Relaxed structures from a DFT study of the reaction O-SiMe2(NMe2)* + H → O-SiMe2(NMeCH2)* + H2 (hydrogen abstraction by a radical; following O-H* + SiMe2(NMe2)2 → O-SiMe2(NMe2)* + HNMe2; the grafted Si is bonded to one O of the surface) on α-cristobalite SiO2(101) with 4.9 single silanols per nm²

They can include metastable forms and reference structures, such as a clean host or a free molecule. Learned potentials proposed many of the starting structures, and made any amorphous part.

A slab (C4H26NO64Si33, net moment 1 μB), relaxed in r2SCAN+rVV10 with the first 40 atoms held:
128
Lattice="12.8567 0 0 -2.0524 12.6918 0 0 0 27.5" pbc="T T F"
H 7.08 2.814 6
H 3.353 5.987 6
H -0.375 9.16 6
H 8.755 12.333 6
H 1.73 0.184 6.474
H 10.859 3.357 6.474
H 7.132 6.53 6.474
H 3.405 9.703 6.474
O 5.86 1.102 7.332
O 2.133 4.275 7.332
O 11.262 7.448 7.332
O 7.535 10.621 7.332
Si 6.589 2.542 7.355
Si 2.862 5.715 7.355
Si -0.866 8.888 7.355
Si 8.264 12.061 7.355
Si 2.254 0.295 7.843
O 9.267 0.518 7.773
Si 11.383 3.467 7.843
O 5.539 3.691 7.773
Si 7.656 6.64 7.843
O 1.812 6.864 7.773
Si 3.929 9.813 7.843
O 10.941 10.037 7.773
O 0 2.816 7.898
O 9.129 5.989 7.898
O 5.402 9.162 7.898
O 1.675 12.335 7.898
Si 5.232 0.017 8.345
O 2.383 1.84 8.29
Si 1.505 3.19 8.345
O 11.512 5.013 8.29
Si 10.634 6.363 8.345
O 7.785 8.186 8.29
Si 6.907 9.536 8.345
O 4.058 11.358 8.29
O 7.806 2.577 8.414
O 4.078 5.75 8.414
O 0.351 8.923 8.414
O 9.481 12.096 8.414
Si 9.108 1.721 8.847
O 10.407 2.679 8.863
Si 5.379 4.891 8.85
O 6.679 5.849 8.863
Si 1.65 8.063 8.852
O 2.951 9.021 8.864
Si 10.78 11.237 8.852
O -0.775 12.193 8.864
O 5.227 0.659 9.826
O 1.529 3.839 9.819
O 10.656 7.016 9.82
O 6.904 10.175 9.828
O 8.943 1.144 10.347
O 5.205 4.298 10.343
O 1.46 7.465 10.34
O 10.583 10.66 10.348
O 9.178 5.392 11.245
Si 4.574 0.453 11.285
O 0.08 2.19 11.251
Si 0.863 3.608 11.264
Si 9.983 6.797 11.262
O 5.45 8.569 11.311
Si 6.249 9.973 11.288
O 1.742 11.727 11.308
O 3.574 1.674 11.626
O -0.159 4.817 11.587
O 8.98 8.014 11.598
O 5.254 11.203 11.619
Si 9.43 1.395 11.87
Si 5.683 4.546 11.871
Si 1.943 7.691 11.87
Si 11.076 10.877 11.877
O 7.15 3.926 12.148
O 3.406 7.064 12.122
O -0.319 10.241 12.108
O 10.888 0.772 12.158
O 9.553 2.966 12.213
O 5.811 6.118 12.192
O 2.07 9.264 12.2
O -1.646 12.445 12.231
O 5.761 0.491 12.385
Si 12.444 1.133 12.382
O 2.018 3.64 12.393
Si 8.695 4.325 12.368
O 11.141 6.799 12.392
Si 4.944 7.468 12.395
O 7.431 10.003 12.393
Si 1.222 10.625 12.384
Si -0.39 5.937 12.736
Si 8.745 9.133 12.749
Si 5.041 12.341 12.747
O 8.361 0.655 12.831
Si 3.351 2.801 12.776
O 4.633 3.791 12.841
O 0.881 6.931 12.83
O 10.02 10.123 12.845
O -0.168 1.785 13.855
O 8.93 4.966 13.851
O 5.116 8.037 13.902
O 1.392 11.199 13.893
H 0.738 1.73 14.191
O 3.008 2.147 14.215
H 9.85 4.965 14.153
O -0.748 5.211 14.152
H 6.018 8.219 14.193
O 8.395 8.415 14.169
H 2.299 11.316 14.195
O 4.802 11.658 14.188
H -0.313 4.374 14.343
H 8.767 7.543 14.332
H 6.731 2.64 14.553
H 3.725 1.744 14.757
H 9.419 0.044 15.415
H 8.172 2.01 15.364
C 7.12 2.253 15.5
Si 4.985 12.153 15.757
N 6.373 1.072 15.931
H 7.173 11.14 16.12
C 6.795 12.166 16.149
C 5.048 1.297 16.24
H 7.041 3.042 16.253
H 4.781 2.305 16.544
H 2.959 10.912 16.499
H 4.426 9.961 16.647
H 4.481 0.475 16.656
C 4.012 10.962 16.785
H 7.002 12.573 17.14
H 4.06 11.208 17.847

A slab (C4H26NO64Si33, net moment 1 μB), relaxed in r2SCAN+rVV10 with the first 40 atoms held:
128
Lattice="12.8567 0 0 -2.0524 12.6918 0 0 0 27.5" pbc="T T F"
H 7.08 2.814 6
H 3.353 5.987 6
H -0.375 9.16 6
H 8.755 12.333 6
H 1.73 0.184 6.474
H 10.859 3.357 6.474
H 7.132 6.53 6.474
H 3.405 9.703 6.474
O 5.86 1.102 7.332
O 2.133 4.275 7.332
O 11.262 7.448 7.332
O 7.535 10.621 7.332
Si 6.589 2.542 7.355
Si 2.862 5.715 7.355
Si -0.866 8.888 7.355
Si 8.264 12.061 7.355
Si 2.254 0.295 7.843
O 9.267 0.518 7.773
Si 11.383 3.467 7.843
O 5.539 3.691 7.773
Si 7.656 6.64 7.843
O 1.812 6.864 7.773
Si 3.929 9.813 7.843
O 10.941 10.037 7.773
O 0 2.816 7.898
O 9.129 5.989 7.898
O 5.402 9.162 7.898
O 1.675 12.335 7.898
Si 5.232 0.017 8.345
O 2.383 1.84 8.29
Si 1.505 3.19 8.345
O 11.512 5.013 8.29
Si 10.634 6.363 8.345
O 7.785 8.186 8.29
Si 6.907 9.536 8.345
O 4.058 11.358 8.29
O 7.806 2.577 8.414
O 4.078 5.75 8.414
O 0.351 8.923 8.414
O 9.481 12.096 8.414
Si 9.109 1.723 8.845
O 10.408 2.679 8.862
Si 5.377 4.89 8.854
O 6.679 5.848 8.863
Si 1.648 8.064 8.852
O 2.953 9.017 8.865
Si 10.78 11.238 8.853
O -0.774 12.193 8.864
O 5.263 0.64 9.833
O 1.534 3.834 9.822
O 10.657 7.011 9.821
O 6.898 10.159 9.837
O 8.937 1.147 10.339
O 5.191 4.299 10.346
O 1.428 7.488 10.344
O 10.584 10.67 10.354
O 0.1 2.153 11.234
O 9.172 5.366 11.223
O 1.754 11.656 11.238
Si 4.594 0.381 11.274
Si 0.871 3.577 11.264
Si 9.981 6.767 11.259
O 5.478 8.513 11.314
Si 6.254 9.934 11.3
O 3.569 1.587 11.602
O -0.159 4.772 11.604
O 8.978 7.982 11.603
O 5.245 11.143 11.658
Si 9.415 1.39 11.866
Si 5.668 4.504 11.882
Si 1.923 7.668 11.875
Si 11.07 10.869 11.887
O 10.878 0.761 12.128
O 7.144 3.9 12.127
O 3.389 7.032 12.064
O -0.318 10.245 12.114
O 9.552 2.959 12.218
O 5.777 6.069 12.252
O 2.055 9.23 12.272
O -1.662 12.431 12.277
O 5.731 0.389 12.423
Si 12.426 1.125 12.375
O 2.033 3.593 12.39
Si 8.683 4.311 12.359
O 11.141 6.762 12.387
Si 4.918 7.43 12.39
O 7.438 9.967 12.405
Si 1.228 10.611 12.366
Si 3.348 2.718 12.743
Si -0.398 5.897 12.747
O 8.34 0.638 12.794
O 4.625 3.705 12.83
O 0.875 6.89 12.834
Si 8.752 9.096 12.758
O 10.024 10.092 12.845
Si 5.051 12.293 12.786
O -0.208 1.814 13.839
O 8.904 4.993 13.824
O 1.434 11.295 13.837
O 5.003 8.025 13.893
H 0.7 1.781 14.173
O 2.996 1.996 14.163
H 9.804 4.937 14.174
O -0.753 5.175 14.163
O 8.433 8.377 14.183
H 2.306 11.167 14.227
O 4.886 11.644 14.247
H 3.355 1.114 14.305
H -0.379 4.302 14.321
H 8.724 7.465 14.298
H 5.876 8.216 14.25
H 8.513 12.094 14.292
C 8.279 11.909 15.345
H 8.176 10.836 15.494
H 10.188 1.744 15.578
N 7.063 12.608 15.748
C 9.233 1.295 15.81
Si 5.53 11.805 15.777
H 6.508 9.53 15.94
H 9.122 12.256 15.95
H 8.362 1.898 16.004
H 6.121 1.065 16.215
H 4.791 9.53 16.333
C 5.721 10.09 16.45
C 6.367 0.136 16.736
H 3.383 12.271 16.87
H 5.976 10.116 17.511
H 6.745 0.396 17.726

A slab (C4H26NO64Si33, net moment 1 μB), relaxed in r2SCAN+rVV10 with the first 40 atoms held:
128
Lattice="12.8567 0 0 -2.0524 12.6918 0 0 0 27.5" pbc="T T F"
H 7.08 2.814 6
H 3.353 5.987 6
H -0.375 9.16 6
H 8.755 12.333 6
H 1.73 0.184 6.474
H 10.859 3.357 6.474
H 7.132 6.53 6.474
H 3.405 9.703 6.474
O 5.86 1.102 7.332
O 2.133 4.275 7.332
O 11.262 7.448 7.332
O 7.535 10.621 7.332
Si 6.589 2.542 7.355
Si 2.862 5.715 7.355
Si -0.866 8.888 7.355
Si 8.264 12.061 7.355
Si 2.254 0.295 7.843
O 9.267 0.518 7.773
Si 11.383 3.467 7.843
O 5.539 3.691 7.773
Si 7.656 6.64 7.843
O 1.812 6.864 7.773
Si 3.929 9.813 7.843
O 10.941 10.037 7.773
O 0 2.816 7.898
O 9.129 5.989 7.898
O 5.402 9.162 7.898
O 1.675 12.335 7.898
Si 5.232 0.017 8.345
O 2.383 1.84 8.29
Si 1.505 3.19 8.345
O 11.512 5.013 8.29
Si 10.634 6.363 8.345
O 7.785 8.186 8.29
Si 6.907 9.536 8.345
O 4.058 11.358 8.29
O 7.806 2.577 8.414
O 4.078 5.75 8.414
O 0.351 8.923 8.414
O 9.481 12.096 8.414
Si 9.106 1.721 8.851
O 10.408 2.676 8.863
Si 5.377 4.892 8.854
O 6.68 5.847 8.863
Si 1.649 8.064 8.853
O 2.952 9.019 8.864
Si 10.78 11.238 8.853
O -0.774 12.193 8.864
O 5.255 0.655 9.824
O 1.528 3.831 9.824
O 10.671 7.012 9.817
O 6.907 10.155 9.837
O 1.439 7.491 10.349
O 8.924 1.162 10.357
O 5.186 4.32 10.354
O 10.58 10.675 10.354
O 0.069 2.169 11.238
O 9.164 5.375 11.207
Si 9.973 6.78 11.245
O 1.741 11.683 11.239
Si 4.581 0.408 11.262
Si 0.853 3.588 11.263
O 5.428 8.545 11.31
Si 6.249 9.942 11.295
O 3.559 1.617 11.588
O -0.168 4.793 11.592
O 8.972 8.002 11.556
O 5.273 11.188 11.622
Si 9.392 1.404 11.888
Si 5.646 4.541 11.892
Si 1.908 7.687 11.888
Si 11.049 10.881 11.892
O 7.123 3.94 12.146
O 3.369 7.054 12.121
O -0.334 10.271 12.125
O 10.854 0.782 12.163
O 9.515 2.973 12.249
O 5.751 6.106 12.267
O 2.035 9.253 12.268
O -1.687 12.446 12.277
O 5.734 0.432 12.393
Si 12.407 1.141 12.386
O 2.01 3.602 12.394
Si 8.666 4.342 12.358
O 11.12 6.771 12.385
Si 4.899 7.473 12.412
O 7.411 9.923 12.419
Si 1.213 10.637 12.366
Si 3.334 2.736 12.739
Si -0.416 5.91 12.741
O 8.329 0.65 12.845
O 4.6 3.737 12.833
O 0.848 6.914 12.837
Si 8.749 9.077 12.756
O 10.001 10.1 12.841
Si 5.032 12.309 12.766
O -0.214 1.837 13.843
O 8.896 5.053 13.811
O 1.435 11.323 13.834
O 5.013 8.092 13.906
H 9.804 5.024 14.147
H 8.641 7.312 14.123
O 8.515 8.27 14.146
H 0.691 1.796 14.181
O 2.997 1.995 14.152
O -0.771 5.176 14.152
H 5.844 8.499 14.179
H 2.308 11.173 14.217
O 4.776 11.603 14.183
H 3.328 1.095 14.26
H -0.419 4.29 14.292
H 7.773 11.99 14.794
C 7.832 11.145 15.465
H 8.768 10.635 15.632
Si 5.171 11.44 15.78
H 8.195 1.006 15.949
N 6.657 10.551 15.902
H 3.647 9.517 16.05
H 6.476 1.034 16.345
H 7.549 8.715 16.358
C 7.4 0.463 16.465
H 2.858 11.039 16.49
C 3.793 10.474 16.556
C 6.823 9.405 16.791
H 5.878 8.877 16.911
H 7.651 0.442 17.527
H 3.966 10.278 17.615
H 7.184 9.708 17.782

A slab (C4H26NO64Si33, net moment 1 μB), relaxed in r2SCAN+rVV10 with the first 40 atoms held:
128
Lattice="12.8567 0 0 -2.0524 12.6918 0 0 0 27.5" pbc="T T F"
H 7.08 2.814 6
H 3.353 5.987 6
H -0.375 9.16 6
H 8.755 12.333 6
H 1.73 0.184 6.474
H 10.859 3.357 6.474
H 7.132 6.53 6.474
H 3.405 9.703 6.474
O 5.86 1.102 7.332
O 2.133 4.275 7.332
O 11.262 7.448 7.332
O 7.535 10.621 7.332
Si 6.589 2.542 7.355
Si 2.862 5.715 7.355
Si -0.866 8.888 7.355
Si 8.264 12.061 7.355
Si 2.254 0.295 7.843
O 9.267 0.518 7.773
Si 11.383 3.467 7.843
O 5.539 3.691 7.773
Si 7.656 6.64 7.843
O 1.812 6.864 7.773
Si 3.929 9.813 7.843
O 10.941 10.037 7.773
O 0 2.816 7.898
O 9.129 5.989 7.898
O 5.402 9.162 7.898
O 1.675 12.335 7.898
Si 5.232 0.017 8.345
O 2.383 1.84 8.29
Si 1.505 3.19 8.345
O 11.512 5.013 8.29
Si 10.634 6.363 8.345
O 7.785 8.186 8.29
Si 6.907 9.536 8.345
O 4.058 11.358 8.29
O 7.806 2.577 8.414
O 4.078 5.75 8.414
O 0.351 8.923 8.414
O 9.481 12.096 8.414
Si 9.107 1.721 8.848
Si 10.776 11.238 8.85
O 10.408 2.678 8.863
Si 5.377 4.889 8.854
O 6.678 5.846 8.864
Si 1.651 8.068 8.861
O 2.956 9.019 8.863
O -0.774 12.189 8.865
O 5.28 0.652 9.823
O 1.532 3.827 9.827
O 10.66 7.006 9.822
O 6.905 10.162 9.832
O 8.929 1.149 10.347
O 5.185 4.288 10.343
O 10.534 10.673 10.343
O 1.464 7.541 10.38
O 0.069 2.163 11.237
O 9.162 5.366 11.221
O 1.762 11.656 11.199
Si 4.592 0.384 11.251
Si 0.864 3.575 11.268
Si 9.974 6.767 11.257
O 5.474 8.527 11.316
Si 6.258 9.944 11.293
O 3.555 1.588 11.552
O -0.143 4.79 11.607
O 8.972 7.985 11.593
O 5.258 11.167 11.626
Si 9.4 1.389 11.876
Si 5.645 4.497 11.883
Si 1.916 7.737 11.929
Si 11.047 10.867 11.865
O -0.337 10.241 12.02
O 7.127 3.909 12.142
O 10.86 0.762 12.151
O 9.531 2.959 12.231
O 5.738 6.064 12.237
O 3.383 7.12 12.177
O -1.678 12.43 12.26
O 5.729 0.413 12.402
Si 12.411 1.123 12.376
O 2.022 3.566 12.4
Si 8.668 4.317 12.36
O 11.128 6.758 12.391
Si 4.94 7.456 12.418
O 2.015 9.292 12.368
O 7.441 9.978 12.395
Si 1.179 10.674 12.359
Si 3.341 2.682 12.727
Si -0.398 5.912 12.749
O 8.325 0.648 12.825
O 4.606 3.686 12.83
O 0.856 6.925 12.849
Si 8.746 9.097 12.75
O 10.025 10.083 12.846
Si 5.036 12.297 12.763
O -0.209 1.806 13.84
O 8.898 5 13.825
O 1.256 11.508 13.751
O 5.166 8.039 13.914
H 3.17 0.921 14.071
O 3.038 1.882 14.118
H 9.81 4.974 14.15
H 0.701 1.773 14.166
O -0.748 5.18 14.164
H 6.078 8.208 14.185
O 8.401 8.362 14.163
O 4.87 11.59 14.196
H -0.391 4.296 14.302
H 8.713 7.458 14.28
H 1.914 11.282 14.454
H 3.626 9.226 15.22
H 5.358 1.433 15.328
H 7.091 1.589 15.598
Si 4.411 11.932 15.734
C 6.192 1.063 15.93
C 2.903 9.689 15.875
N 2.879 11.085 15.968
H 2.054 9.137 16.255
H 5.866 10.194 16.675
H 0.914 11.202 16.693
H 6.667 11.769 16.701
H 3.892 0.009 16.829
C 5.714 11.259 16.862
C 1.899 11.617 16.918
H 6.013 1.349 16.968
H 5.438 11.38 17.911
H 2.151 11.358 17.952

A slab (C4H26NO64Si33, net moment 1 μB), relaxed in r2SCAN+rVV10 with the first 40 atoms held:
128
Lattice="12.8567 0 0 -2.0524 12.6918 0 0 0 27.5" pbc="T T F"
H 7.08 2.814 6
H 3.353 5.987 6
H -0.375 9.16 6
H 8.755 12.333 6
H 1.73 0.184 6.474
H 10.859 3.357 6.474
H 7.132 6.53 6.474
H 3.405 9.703 6.474
O 5.86 1.102 7.332
O 2.133 4.275 7.332
O 11.262 7.448 7.332
O 7.535 10.621 7.332
Si 6.589 2.542 7.355
Si 2.862 5.715 7.355
Si -0.866 8.888 7.355
Si 8.264 12.061 7.355
Si 2.254 0.294 7.843
O 9.266 0.518 7.774
Si 11.383 3.467 7.843
O 5.539 3.691 7.774
Si 7.656 6.64 7.843
O 1.812 6.864 7.774
Si 3.929 9.813 7.843
O 10.942 10.037 7.774
O 0 2.816 7.898
O 9.129 5.989 7.898
O 5.402 9.162 7.898
O 1.675 12.335 7.898
Si 5.232 0.017 8.345
O 2.383 1.84 8.29
Si 1.505 3.19 8.345
O 11.512 5.013 8.29
Si 10.634 6.363 8.345
O 7.785 8.186 8.29
Si 6.907 9.536 8.345
O 4.058 11.358 8.29
O 7.806 2.577 8.414
O 4.078 5.75 8.414
O 0.351 8.923 8.414
O 9.48 12.096 8.414
Si 9.107 1.721 8.849
O 10.408 2.677 8.863
Si 5.377 4.889 8.854
O 6.678 5.847 8.865
Si 1.651 8.068 8.861
O 2.957 9.018 8.863
Si 10.776 11.238 8.85
O -0.774 12.189 8.866
O 5.279 0.653 9.823
O 1.532 3.827 9.827
O 10.66 7.006 9.823
O 6.909 10.162 9.832
O 8.927 1.15 10.348
O 5.184 4.287 10.342
O 10.532 10.673 10.343
O 1.466 7.547 10.383
O 0.074 2.16 11.238
O 9.169 5.36 11.222
O 1.773 11.648 11.196
Si 4.594 0.381 11.252
Si 0.868 3.572 11.269
Si 9.977 6.763 11.258
O 5.48 8.524 11.313
Si 6.261 9.942 11.291
O 3.554 1.579 11.562
O -0.141 4.786 11.609
O 8.972 7.978 11.596
O 5.259 11.163 11.622
Si 9.401 1.384 11.877
Si 5.647 4.493 11.881
Si 1.918 7.736 11.932
Si 11.049 10.864 11.864
O -0.334 10.238 12.01
O 10.862 0.758 12.145
O 7.129 3.906 12.136
O 9.531 2.953 12.238
O 5.74 6.06 12.235
O 3.387 7.122 12.18
O -1.676 12.426 12.261
O 5.734 0.412 12.4
Si 12.413 1.119 12.376
O 2.027 3.565 12.399
Si 8.671 4.313 12.361
O 11.132 6.756 12.391
Si 4.946 7.454 12.415
O 2.014 9.288 12.388
O 7.444 9.977 12.393
Si 1.18 10.675 12.358
Si 3.343 2.679 12.732
O 8.33 0.638 12.827
O 4.61 3.681 12.828
Si -0.395 5.908 12.75
Si 8.748 9.094 12.751
O 10.03 10.077 12.845
Si 5.038 12.291 12.761
O 0.86 6.921 12.852
O 1.246 11.511 13.746
O -0.213 1.803 13.84
O 8.895 4.998 13.825
O 5.176 8.036 13.912
H 3.169 0.933 14.1
O 3.04 1.894 14.13
H 0.692 1.759 14.179
H 9.804 4.967 14.156
O -0.744 5.179 14.166
H 6.09 8.207 14.175
O 8.397 8.363 14.164
O 4.864 11.575 14.188
H -0.387 4.295 14.306
H 8.714 7.462 14.287
H 1.898 11.319 14.467
H 3.565 9.277 15.107
H 5.417 1.419 15.379
H 1.872 9.242 15.626
H 7.153 1.531 15.658
Si 4.41 11.888 15.733
C 2.871 9.607 15.879
C 6.24 1.018 15.975
N 2.855 11.077 15.95
H 5.817 10.072 16.615
H 6.646 11.623 16.718
H 3.167 9.167 16.837
C 5.679 11.131 16.846
C 1.952 11.603 16.876
H 6.062 1.278 17.019
H 1.89 12.676 16.978
H 1.128 10.977 17.19
H 5.391 11.215 17.895
